Relaxed structures: amorphous Ga18Ge14As5Te63

A learned potential made each cell by melting and quenching, and DFT then relaxed it at 0 K.

A cell of the glass, with its volume free (As5Ga17Ge14Te62), relaxed in r2SCAN+rVV10:
98
Lattice="14.6843 0 0 0 14.6843 0 0 0 14.6843" pbc="T T T"
Te 10.415 2.146 0.23
Te 10.628 6.313 0.283
Te 13.844 8.416 0.373
Ge 11.834 14.679 0.499
Te 7.836 6.523 1.093
Te 3.608 9.703 1.115
Te 3.983 4.742 1.378
Te 14.591 11.582 1.576
Ga 7.888 9.145 1.692
Te 3.358 13.557 1.728
Te 0.166 1.853 1.87
Te 6.909 1.705 2.219
Te 10.258 10.141 2.291
Ga 11.112 7.542 2.561
Te 7.446 12.722 2.561
Ge 2.249 11.349 2.97
Te 11.496 14.089 3.112
Ga 5.046 3.257 3.204
Ga 1.83 0.267 3.323
Te 13.568 8.163 3.321
Te 11.033 3.692 3.372
Ga 12.715 1.698 3.473
Ge 5.419 14.331 3.544
Te 1.325 4.953 3.597
As 3.021 6.915 3.611
Te 6.124 8.95 3.577
Ga 13.5 12.397 3.812
Ge 6.762 11.27 4.552
Te 3.402 1.867 4.734
Ge 14.081 6.125 4.926
Te 9.946 7.111 4.867
Ge 10.269 9.745 4.914
Te 6.513 4.62 5.009
Te 0.719 13.505 5.224
Te 2.038 8.836 5.39
Ge 12.437 4.327 5.46
Ge 4.423 6.075 5.525
Te 14.131 2.269 5.598
Te 12.611 10.667 5.637
Te 4.621 12.132 5.759
Te 7.387 0.819 5.859
Te 8.68 11.206 6.335
Ge 5.426 2.63 6.947
Te 5.281 8.187 6.933
Te 0.401 7.243 7.03
Ga 5.863 13.867 7.254
Te 3.163 4.666 7.405
Te 11.033 3.681 7.667
Te 8.032 7.392 7.715
Te 11.841 13.921 7.778
Ga 12.764 1.629 7.892
Ge 1.901 10.341 8.024
As 8.684 0.973 8.349
Te 3.978 0.586 8.43
Te 0.55 1.581 8.835
Ga 4.017 6.749 8.761
Te 11.064 7.744 8.792
Te 13.961 10.548 8.787
Ge 14.283 13.4 8.827
Te 7.229 3.24 9.067
Te 7.557 13.474 9.248
Ga 11.794 5.363 9.635
Te 2.747 12.247 9.779
Te 2.148 8.287 9.885
Te 14.349 4.971 10.019
As 7.305 8.139 10.111
Te 5.18 10.864 10.09
Te 5.708 6.094 10.602
Te 9.938 11.05 10.552
Te 3.314 3.651 10.811
Ga 9.517 7.345 10.931
Te 10.254 0.916 10.961
Ge 5.6 2.388 11.014
As 5.219 14.596 11.036
Ga 1.378 1.806 11.334
Ge 0.179 10.832 11.286
Te 10.171 4.925 11.609
Te 13.69 13.288 11.579
Ge 4.073 8.968 11.745
Ga 11.013 13.163 11.689
Te 13.2 8.657 11.977
Ga 14.512 6.254 12.243
Te 2.878 14.62 12.456
Te 10.281 9.317 12.719
Te 13.924 2.369 12.812
Te 2.361 6.403 13.001
Ga 8.73 1.266 13.063
Te 7.024 3.374 13.054
Te 2.451 10.677 13.237
Te 6.808 14.127 13.47
Te 6.189 7.692 13.65
Te 7.397 10.156 13.962
Te 10.666 12.622 14.215
As 14.26 0.298 14.461
Te 3.27 2.333 14.548
Ga 1.751 8.401 14.483
Ga 5.746 1.589 14.604
Te 13.663 5.569 14.666

A cell of the glass, with its volume free (As5Ga19Ge14Te64), relaxed in r2SCAN+rVV10:
102
Lattice="14.9915 0 0 0 14.9915 0 0 0 14.9915" pbc="T T T"
Te 9.589 2.339 0.212
Ge 12.804 5.39 0.28
Ga 11.648 0.764 0.403
Te 5.209 8.655 0.359
Ga 4.053 6.258 0.649
Te 13.571 2.522 0.742
Ge 0.516 9.934 0.841
Te 10.088 10.538 0.947
Te 6.424 12.173 1.129
Te 2.486 14.712 1.246
Te 2.25 2.49 1.499
Te 10.459 5.882 1.754
Ga 12.349 11.785 1.756
Te 6.043 4.947 1.911
Te 1.84 5.891 1.943
Te 13.799 8.436 2.146
Te 6.555 0.98 2.296
As 8.768 12.398 2.262
Ga 4.615 2.769 2.529
Te 2.402 10.312 2.544
Te 11.478 14.209 2.682
Ge 10.711 8.532 3.019
Ga 5.479 13.656 3.161
Ge 13.078 2.562 3.304
Ga 2.196 7.886 3.64
Te 7.98 8.664 3.59
Te 13.942 0.126 3.866
Te 13.151 10.509 3.879
Te 3.057 14.171 3.895
Te 10.488 2.762 3.984
Ga 11.442 5.304 4.2
Te 14.028 4.785 4.255
Ge 8.279 11.205 4.374
Ga 5.615 5.32 4.548
Te 4.607 7.752 4.716
Te 4.275 3.093 5.144
Te 6.226 12.387 5.345
Ge 2.058 4.732 5.501
Te 0.295 7.761 5.54
Te 7.829 4.868 5.792
Ga 8.548 7.336 5.874
Te 11.172 7.293 5.866
Te 10.165 11.429 6.136
Te 8.341 0.34 6.376
Ga 10.78 1.615 6.394
Te 0.703 2.432 6.509
Te 3.578 10.096 6.525
Te 12.609 14.715 6.631
Te 1.683 12.162 7.137
Ga 2.144 8.078 7.359
Te 3.857 14.329 7.647
Te 3.427 5.809 7.686
Te 7.341 8.733 7.753
Ga 9.082 13.133 7.818
Te 6.204 1.338 7.951
Te 11.313 3.594 7.951
Te 13.034 10.13 8.155
Ge 13.826 3.074 8.339
Ge 1.653 0.737 8.55
Te 14.49 5.54 9.083
Ga 0.479 10.865 9.087
Te 11.132 14.3 9.126
Te 7.338 12.516 9.599
Ge 7.638 7.267 9.816
Te 6.404 4.976 9.871
Te 10.264 6.651 9.914
Te 1.474 8.607 9.927
Ga 12.279 12.089 9.853
Te 2.94 2.684 10.038
Ge 2.178 5.311 10.028
Ga 6.743 14.943 10.17
Ge 12.02 8.808 10.342
Te 13.856 1.569 10.435
Te 4.251 9.043 10.784
As 1.509 13.982 10.999
Te 10.634 10.749 11.34
Te 14.636 12.091 11.253
Te 8.56 1.634 11.361
As 3.577 12.579 11.364
Ge 13.873 5.573 11.712
Te 7.182 8.994 11.736
Ga 0.967 2.366 11.779
Te 4.689 14.949 11.825
Ga 6.996 3.702 12.099
As 13.778 8.092 12.067
Ge 10.322 6.306 12.552
Te 11.829 4.17 12.807
Te 4.127 5.795 13.03
Te 0.728 4.529 13.221
Te 11.96 14.341 13.249
Te 1.013 0.218 13.255
Ga 3.535 9.43 13.346
Ga 6.252 7.218 13.406
Te 9.433 13.333 13.748
Ge 8.225 0.638 13.786
Te 5.15 2.817 13.759
Te 8.201 5.449 13.852
Te 11.88 8.009 13.903
Te 3.324 11.963 13.872
Te 1.242 8.242 13.965
As 5.896 0.346 14.622
Te 14.165 11.966 14.925

A cell of the glass, with its volume free (As5Ga17Ge14Te62), relaxed in r2SCAN+rVV10:
98
Lattice="14.7704 0 0 0 14.7704 0 0 0 14.7704" pbc="T T T"
As 2.515 1.271 0.519
Te 11.736 2.652 0.55
Te 7.033 9.692 0.542
Te 9.89 6.241 0.618
Ge 10.295 12.779 0.557
Te 13.636 7.049 0.72
Te 14.227 13.93 0.842
Ga 1.353 8.033 0.911
Ge 11.764 0.005 1.186
Te 11.501 10.551 1.187
Ga 0.389 4.906 1.508
Te 8.031 1.683 1.692
Ga 9.111 10.105 2.098
Te 0.974 10.351 2.139
Te 4.193 14.559 2.135
Te 2.537 6.184 2.263
Te 8.378 12.691 2.423
Ge 5.478 2.387 2.514
Te 6.301 5.363 2.904
Ga 8.85 5.979 2.966
Te 14.377 3.297 3.452
Te 11.452 0.471 3.843
Te 5.412 11.101 3.762
Ge 9.317 2.175 3.943
Te 14.758 13.868 3.926
Ga 2.388 0.169 4.017
Te 2.229 2.802 4.237
Te 10.564 4.451 4.239
Te 12.852 7.311 4.223
Te 9.016 8.492 4.189
Te 1.872 9.217 4.466
Ga 9.831 13.231 4.579
Ge 13.83 9.743 4.96
Ga 6.795 9.48 5.229
Ge 3.415 11.195 5.447
Te 5.551 2.004 5.478
Te 6.227 4.746 5.596
Te 11.269 11.316 5.726
Ga 8.1 1.442 5.983
Te 1.619 6.073 6.167
Te 4.951 7.808 6.191
Te 3.284 13.695 6.176
Te 7.862 13.662 6.167
Ge 14.456 0.244 6.471
Ga 13.826 6.457 6.473
Te 11.954 0.711 7.236
Te 8.802 6.28 7.364
Te 12.442 4.496 7.587
As 3.997 9.944 7.554
Te 13.614 8.842 7.724
Te 7.364 10.335 7.778
Te 0.105 12.811 7.803
Ga 12.262 12.905 7.752
Ga 9.994 10.395 7.945
Te 1.547 1.878 7.953
Te 9.024 2.495 8.182
Ga 1.925 4.518 8.167
Ga 6.807 7.739 8.168
Te 10.794 7.941 8.519
Te 1.835 8.69 8.453
Te 4.551 4.474 8.771
As 6.94 1.43 9.355
Te 4.129 14.482 9.653
Te 11.074 11.844 9.794
Te 7.962 13.816 9.767
Ge 13.357 4.437 9.992
Te 4.987 6.956 10.049
Te 1.852 11.029 10.185
Te 0.946 5.418 10.42
Ge 1.307 2.163 10.675
Te 13.348 1.887 10.848
Ga 5.8 13.13 11.119
Te 1.856 14.204 11.246
Te 8.244 4.609 11.341
Te 5.629 10.561 11.51
As 7.365 2.135 11.726
Te 4.277 3.286 11.78
Te 13.018 9.168 11.844
Ga 5.883 5.349 12.045
Te 11.962 5.401 12.024
Te 9.039 8.356 12.015
Te 9.861 1.322 12.189
Ge 14.278 6.978 12.82
Ge 1.606 10.578 12.767
Te 13.54 13.222 12.848
Ge 7.843 10.51 12.9
Te 9.129 12.874 12.975
Ga 13.183 3.273 13.175
Te 2.313 8.126 13.203
Te 5.86 14.412 13.4
Ge 3.252 14.41 13.542
As 14.034 10.753 13.597
Te 0.833 3.727 13.931
Ge 9.264 3.186 14.184
Ga 7.922 7.396 14.177
Te 5.543 6.392 14.352
Te 2.938 12.006 14.551
Te 4.281 3.158 14.717

A cell of the glass, with its volume free (As5Ga19Ge14Te64), relaxed in r2SCAN+rVV10:
102
Lattice="14.8949 0 0 0 14.8949 0 0 0 14.8949" pbc="T T T"
Te 11.376 5.813 0.127
Te 1.572 1.542 0.223
Te 5.918 11.361 0.227
Te 7.401 7.215 0.275
Te 4.476 6.405 0.377
Te 0.856 6.535 0.364
Ga 14.629 8.879 0.601
As 0.811 12.846 0.941
Te 9.836 12.05 1.452
Ga 9.173 1.518 1.575
Te 12.951 2.296 1.632
Te 1.703 10.382 1.799
Ge 12.377 11.495 1.772
Ge 3.56 0.863 1.874
Te 8.721 4.053 2.095
As 8.551 8.777 2.072
Te 12.708 9.023 2.364
Ga 6.514 10.04 2.509
Te 7.475 14.76 2.624
Ge 11.618 4.576 2.673
Te 11.168 0.65 2.923
Te 4.535 2.921 3.131
Te 3.692 13.53 3.245
Ge 1.75 4.671 3.376
Te 14.228 5.898 3.489
Te 4.559 8.66 3.562
Te 13.073 12.896 3.862
Te 0.055 0.569 4.12
Te 6.051 6.294 4.191
Ga 6.55 1.663 4.327
Ge 9.165 12.847 4.299
Ge 8.189 7.88 4.388
Te 6.687 11.78 4.485
Te 8.171 3.694 4.8
Te 10.451 6.553 4.801
Ga 1.719 13.676 5.049
Te 0.33 11.37 5.174
Te 1.505 2.688 5.326
Te 2.298 6.462 5.554
Te 12.016 2.832 5.88
Ge 14.635 5.958 6.053
Ge 7.537 9.689 6.106
Te 10.089 10.683 6.161
Te 9.009 14.604 6.494
Te 6.284 0.378 6.62
Te 13.455 8.242 6.728
Ge 14.364 3.575 6.811
Te 2.656 9.977 6.767
Ga 11.104 6.929 7.328
Ge 13.343 11.561 7.258
Te 13.018 14.267 7.296
Te 2.557 14.199 7.564
Te 5.536 7.743 7.933
Ga 9.034 12.295 8.025
Ga 10.668 3.113 8.132
Ge 3.414 6.165 8.072
Te 4.253 3.715 8.21
Te 8.123 3.77 8.224
Ga 0.702 8.911 8.271
Te 9.033 8.07 8.371
Te 6.444 12.01 8.41
Ga 0.281 0.229 8.702
Ga 2.351 11.736 8.663
Te 12.113 5.125 9.101
Te 0.12 2.783 9.167
Te 14.813 11.098 9.538
Te 1.415 6.79 9.595
Ge 5.721 9.82 9.633
Ge 8.558 5.864 9.751
Ga 12.237 14.129 9.831
Te 8.174 0.14 9.957
Te 10.78 11.922 10.098
Te 10.721 1.403 10.292
Ga 3.941 3.043 10.743
Te 3.667 10.875 10.847
Te 3.508 0.459 10.868
Te 14.483 14.369 11.109
As 10.535 5.435 11.168
Te 7.58 9.299 11.444
Te 6.719 6.05 11.642
Te 11.134 7.949 11.569
Te 13.831 7.363 11.74
Te 6.412 3.17 11.842
Te 2.466 4.582 12.173
Te 7.578 13.758 12.3
Ga 9.949 12.67 12.585
Te 13.768 3.247 12.818
Te 3.741 8.373 13.229
Te 14.018 10.136 13.29
Ga 3.124 0.199 13.379
Te 2.1 12.583 13.497
Ga 6.31 9.17 13.694
Te 11.573 14.459 13.75
Ga 13.776 5.662 13.782
Te 9.613 1.676 13.862
Te 9.894 10.475 14.037
As 5.71 3.142 14.439
Ga 11.687 3.241 14.351
Ge 3.303 3.953 14.57
Ga 3.42 10.596 14.729
As 13.572 12.326 14.683
Te 5.375 0.483 14.771

A cell of the glass, with its volume free (As5Ga17Ge14Te62), relaxed in r2SCAN+rVV10:
98
Lattice="14.8681 0 0 0 14.8681 0 0 0 14.8681" pbc="T T T"
Te 7.736 11.342 0.212
Te 12.209 8.729 0.298
Te 4.464 11.635 0.314
Ge 0.827 0.364 0.358
As 10.398 11.338 0.446
Te 4.391 14.481 0.379
As 0.059 6.703 0.548
Te 10.12 14.079 0.881
Te 2.036 4.96 1.217
Te 0.705 12.606 1.165
Te 5.584 3.924 1.314
Te 8.728 6.996 1.336
Ge 7.26 1.985 1.639
Te 13.546 1.461 1.654
Te 9.712 2.87 1.878
Te 1.095 8.731 1.915
Te 13.078 5.632 2.067
As 13.262 11.969 2.288
Ga 12.237 14.19 2.516
Ge 11.054 8.121 2.711
Ge 2.651 6.887 2.829
Te 2.425 1.241 3.125
Te 5.136 7.661 3.078
Te 10.036 10.636 3.324
Ge 6.645 5.388 3.389
Ge 0.089 2.098 3.821
Ge 7.896 9.069 3.809
Ge 1.143 13.726 3.785
Te 7.114 0.485 3.866
Ge 14.541 4.53 3.872
Ga 9.476 1.812 4.249
Te 3.607 12.746 4.387
Te 13.223 8.977 4.758
Te 14.086 11.764 4.788
Te 11.413 0.076 4.949
Te 4.818 4.159 4.941
Te 2.708 10.148 4.897
Te 1.511 5.928 5.191
Te 6.712 11.134 5.169
Te 12.349 4.293 5.322
Ga 6.564 2.439 5.738
Ge 13.252 1.859 5.841
Te 9.182 7.591 5.782
Te 8.965 3.346 6.24
Ge 14.176 6.973 6.45
Ga 11.203 9.127 6.521
Ge 4.797 9.868 6.461
Te 10.596 11.708 6.495
Te 0.716 14.191 6.823
Te 2.438 1.873 7.115
Te 5.229 7.42 7.054
Ga 3.093 13.132 7.053
Ga 8.021 11.757 7.399
Te 8.242 14.366 7.557
Ge 6.199 1.131 7.812
Ga 7.667 7.865 8.051
Te 1.001 8.38 8.131
Te 0.103 10.985 8.138
As 4.007 0.176 8.36
Te 13.126 1.196 8.531
Te 3.434 4.346 8.478
Te 4.182 11.296 8.532
Te 13.77 4.95 8.825
Te 11.294 12.789 8.977
Te 11.568 8.471 9.087
Te 8.466 5.668 9.185
Te 7.834 10.12 9.36
Ga 12.797 10.779 9.548
Ga 13.921 7.393 9.686
Ga 1.171 4.26 9.838
Te 6.921 2.189 10.081
Te 0.879 1.65 10.293
As 11.756 2.621 10.523
Ga 4.774 3.528 10.643
Ga 3.854 14.571 10.882
Te 10.089 0.844 11.468
Te 6.115 13.412 11.503
Ga 7.614 5.929 11.62
Te 2.143 12.756 11.672
Te 4.614 9.177 11.86
Ga 13.701 2.068 11.958
Te 3.154 1.94 12.133
Te 13.302 10.798 12.145
Te 1.398 5.547 12.203
Te 5.079 5.596 12.157
Te 14.451 7.893 12.165
Te 8.751 8.234 12.38
Ge 4.372 11.688 12.528
Te 10.649 11.67 12.593
Te 13.822 14.581 13.117
Te 8.445 4.068 13.302
Te 11.125 4.672 13.309
Ga 11.24 14.242 13.285
Te 14.665 3.818 13.685
Ga 10.426 7.068 14.121
Te 6.733 0.658 14.221
Te 4.845 8.39 14.55
Ga 7.468 8.773 14.657

A cell of the glass, with its volume free (As5Ga19Ge14Te64), relaxed in r2SCAN+rVV10:
102
Lattice="14.9835 0 0 0 14.9835 0 0 0 14.9835" pbc="T T T"
Te 0.45 0.163 0.17
Te 2.55 4.009 0.728
Ge 10.047 3.885 0.8
Te 12.144 5.405 0.92
Ge 6.37 2.325 0.994
Te 12.512 9.463 1.006
Te 2.755 8.367 1.073
Te 7.834 14.922 1.077
Te 5.403 7.644 1.201
Ge 0.167 12.801 1.335
Te 4.089 0.903 1.526
Te 4.761 11.497 1.59
Ge 5.6 13.86 2.032
Te 9.016 11.65 2.532
Te 12.888 13.59 2.637
Te 14.096 2.531 2.736
Ga 11.585 11.236 2.659
Ga 1.096 4.259 2.874
Te 5.04 5.593 3.005
Te 8.796 7.565 3.145
Te 0.975 10.91 3.096
Ge 9.687 3.63 3.32
Ga 8.041 0.373 3.73
Te 2.176 14.405 3.795
Te 14.972 6.542 3.856
Te 7.349 2.868 4.204
Ga 9.301 9.909 4.432
As 10.332 14.718 4.363
Te 10.526 5.85 4.46
Ga 0.604 1.529 4.626
Ge 6.553 7.028 4.607
Te 6.203 13.663 4.595
Te 11.347 2.157 4.822
Ge 4.33 0.807 4.854
Ge 2.075 8.076 4.87
Te 5.532 9.423 4.908
Te 2.449 3.378 4.952
Te 11.886 9.922 5.005
As 1.058 12.429 5.184
Ge 13.746 13.362 5.21
Te 13.909 5.333 6.189
Te 7.645 10.209 6.499
Ga 12.075 12.146 6.518
Te 14.143 0.549 6.58
Te 3.098 6.15 6.676
Te 9.905 13.618 6.68
Te 7.217 5.897 6.815
Te 0.354 9.062 6.837
Te 3.606 12.044 7.039
As 7.424 1.414 7.178
Te 3.958 0.367 7.525
Te 5.181 2.908 7.475
Te 9.559 2.818 7.609
Ga 0.684 6.518 7.76
Ga 8.203 7.993 8.01
Ga 2.421 9.979 8.142
Te 10.796 7.925 8.282
Te 4.092 8.031 8.571
Te 1.496 2.672 8.831
Te 12.983 11.814 8.933
As 0.39 12.936 8.955
Te 5.536 11.933 9.099
Te 12.443 4.229 9.364
Te 7.246 0.343 9.693
Te 9.598 11.728 9.955
Ga 5.64 2.544 10.11
Ge 9.124 2.227 10.178
Ge 3.508 5.435 10.32
Te 7.003 8.329 10.344
Ga 14.834 3.929 10.392
Te 0.858 6.433 10.428
Ge 10.55 9.295 10.446
Te 1.438 10.946 10.419
Te 7.192 4.618 10.504
Te 11.305 0.594 10.681
Te 14.941 14.668 10.882
Te 3.177 2.591 11.124
Ga 3.842 11.912 11.058
Ge 7.267 11.319 11.563
Te 11.264 4.834 11.835
As 9.087 7.917 11.865
Te 12.671 9.136 11.906
Ga 10.151 13.513 11.957
Ga 11.892 2.306 12.624
Te 4.348 6.375 12.747
Te 4.584 10.042 12.715
Te 7.683 13.774 12.72
Te 3.691 13.952 12.766
Te 14.534 2.846 12.874
Ga 6.402 4.642 13.046
Ga 1.055 13.773 13.041
Te 5.769 2.196 13.319
Ga 13.358 5.128 13.635
Te 8.711 9.863 13.609
Ge 11.4 10.356 13.842
Te 11.907 12.879 13.764
Te 14.953 7.144 13.852
Te 0.767 11.324 14.16
Ga 3.514 11.77 14.324
Te 8.401 5.562 14.533
Ga 2.326 6.264 14.52
Te 10.727 1.56 14.844
